Relaxed crystal structures

ThS2 (Pnma), relaxed in r2SCAN+rVV10:
{"group": "Pnma", "cell": {"a": 7.264, "b": 4.285, "c": 8.623}, "sites": [["S", "4c", 0.0284, 0.25, 0.1656], ["S", "4c", 0.1398, 0.25, 0.5704], ["Th", "4c", 0.2506, 0.25, 0.8821]]}

ThTeSe (Pnma), relaxed in r2SCAN+rVV10:
{"group": "Pnma", "cell": {"a": 8.005, "b": 4.536, "c": 9.263}, "sites": [["Te", "4c", 0.0317, 0.25, 0.1621], ["Se", "4c", 0.1439, 0.25, 0.5679], ["Th", "4c", 0.2764, 0.25, 0.873]]}

ThTeS (Pnma), relaxed in r2SCAN+rVV10:
{"group": "Pnma", "cell": {"a": 7.85, "b": 4.473, "c": 8.986}, "sites": [["Te", "4c", 0.0284, 0.25, 0.1632], ["S", "4c", 0.1455, 0.25, 0.5682], ["Th", "4c", 0.2872, 0.25, 0.8778]]}

NaCuS (Cmcm), relaxed in r2SCAN+rVV10:
{"group": "Cmcm", "cell": {"a": 5.718, "b": 7.184, "c": 5.532}, "sites": [["Na", "4c", 0, 0.3636, 0.25], ["Cu", "4a", 0, 0, 0], ["S", "4c", 0, 0.7715, 0.25]]}

ThSeS (Pnma), relaxed in r2SCAN:
{"group": "Pnma", "cell": {"a": 7.528, "b": 4.357, "c": 8.748}, "sites": [["Se", "4c", 0.0316, 0.25, 0.1657], ["S", "4c", 0.1425, 0.25, 0.5682], ["Th", "4c", 0.2677, 0.25, 0.8772]]}
